Relaxed structures: HfTiInN

Films of HfTiInN were cut with (10-10) or (11-20) faces. Each has the bulk's composition, and bare surfaces. The in-plane lattice was held at the bulk's, and all atoms relaxed.

HfTiInN (P-3m1), relaxed in PBEsol:
{"group": "P-3m1", "cell": {"a": 3.145, "c": 14.267}, "sites": [["Hf", "2d", "1/3", "2/3", 0.0889], ["In", "2d", "1/3", "2/3", 0.7374], ["N", "1a", 0, 0, 0], ["N", "1b", 0, 0, 0.5], ["Ti", "2d", "1/3", "2/3", 0.4267]]}

The (10-10) surface of HfTiInN (P-3m1), 8.2 Å film, relaxed in r2SCAN:
24
Lattice="3.1629 0 0 0 14.3886 0 0 0 20.2637" pbc="T T F"
In 0 10.655 6.315
Hf 0 1.371 6.596
Ti 0 6.099 6.837
N 1.581 0.081 7.263
N 1.581 7.183 7.435
Hf 0 13.235 8.165
In 0 3.744 8.251
Ti 0 8.244 8.317
In 1.581 10.679 9.113
Hf 1.581 1.285 9.255
Ti 1.581 6.092 9.279
N 0 0 10.132
N 0 7.194 10.132
Ti 1.581 8.297 10.985
Hf 1.581 13.103 11.009
In 1.581 3.71 11.151
Ti 0 6.145 11.947
In 0 10.645 12.012
Hf 0 1.153 12.098
N 1.581 7.206 12.828
N 1.581 14.308 13.001
Ti 0 8.289 13.426
Hf 0 13.018 13.668
In 0 3.733 13.949

The (10-10) surface of HfTiInN (P-3m1), 8.2 Å film, relaxed in PBEsol:
24
Lattice="3.1447 0 0 0 14.2673 0 0 0 20.2637" pbc="T T F"
In 0 10.558 6.346
Hf 0 1.369 6.615
Ti 0 6.051 6.846
N 1.572 0.08 7.281
N 1.572 7.129 7.451
Hf 0 13.126 8.179
In 0 3.721 8.29
Ti 0 8.172 8.337
In 1.572 10.585 9.122
Hf 1.572 1.278 9.262
Ti 1.572 6.043 9.284
N 0 0 10.132
N 0 7.134 10.132
Ti 1.572 8.224 10.98
Hf 1.572 12.989 11.002
In 1.572 3.682 11.141
Ti 0 6.095 11.927
In 0 10.546 11.974
Hf 0 1.141 12.085
N 1.572 7.138 12.813
N 1.572 14.187 12.982
Ti 0 8.216 13.418
Hf 0 12.898 13.649
In 0 3.71 13.918

The (11-20) surface of HfTiInN (P-3m1), 7.9 Å film, relaxed in r2SCAN:
40
Lattice="14.3886 0 0 0 5.4782 0 0 0 19.2906" pbc="T T F"
In 3.768 0.737 6.443
Hf 13.264 1.002 6.436
Hf 1.124 4.476 6.436
In 10.62 4.741 6.443
N 0 2.739 6.523
Ti 8.192 1.042 6.682
N 7.194 2.739 6.72
Ti 6.197 4.436 6.682
In 10.673 1.947 7.906
In 3.716 3.531 7.906
N 0 0 8.026
Hf 1.274 1.805 7.994
Hf 13.115 3.673 7.994
N 7.194 0 8.123
Ti 6.082 1.799 8.113
Ti 8.306 3.679 8.113
In 3.722 0.873 9.645
Ti 8.279 0.924 9.645
Hf 13.161 0.935 9.645
N 0 2.739 9.645
N 7.194 2.739 9.645
Hf 1.228 4.543 9.645
Ti 6.11 4.554 9.645
In 10.667 4.605 9.645
N 7.194 0 11.167
Ti 6.082 1.799 11.177
Ti 8.306 3.679 11.177
N 0 0 11.265
Hf 1.274 1.805 11.296
Hf 13.115 3.673 11.296
In 10.673 1.947 11.384
In 3.716 3.531 11.384
Ti 8.192 1.042 12.609
N 7.194 2.739 12.571
Ti 6.197 4.436 12.609
In 3.768 0.737 12.847
N 0 2.739 12.767
In 10.62 4.741 12.847
Hf 13.264 1.002 12.854
Hf 1.124 4.476 12.854

The (11-20) surface of HfTiInN (P-3m1), 7.9 Å film, relaxed in PBEsol:
40
Lattice="14.2673 0 0 0 5.4468 0 0 0 19.2906" pbc="T T F"
In 3.742 0.752 6.458
Hf 13.138 0.997 6.471
N 0 2.723 6.526
Hf 1.129 4.449 6.471
In 10.526 4.695 6.458
Ti 8.132 1.042 6.71
N 7.134 2.723 6.73
Ti 6.136 4.405 6.71
In 10.578 1.928 7.934
In 3.689 3.518 7.934
N 0 0 8.032
Hf 1.262 1.795 8.008
Hf 13.005 3.651 8.008
N 7.134 0 8.127
Ti 6.033 1.786 8.129
Ti 8.234 3.661 8.129
In 3.693 0.863 9.645
Ti 8.203 0.922 9.645
Hf 13.053 0.926 9.645
N 0 2.723 9.645
N 7.134 2.723 9.645
Hf 1.214 4.521 9.645
Ti 6.064 4.525 9.645
In 10.575 4.584 9.645
N 7.134 0 11.163
Ti 6.033 1.786 11.162
Ti 8.234 3.661 11.162
N 0 0 11.259
Hf 1.262 1.795 11.283
Hf 13.005 3.651 11.283
In 10.578 1.928 11.356
In 3.689 3.518 11.356
Ti 8.132 1.042 12.58
N 7.134 2.723 12.56
Ti 6.136 4.405 12.58
In 3.742 0.752 12.833
Hf 13.138 0.997 12.82
N 0 2.723 12.765
Hf 1.129 4.449 12.82
In 10.526 4.695 12.833
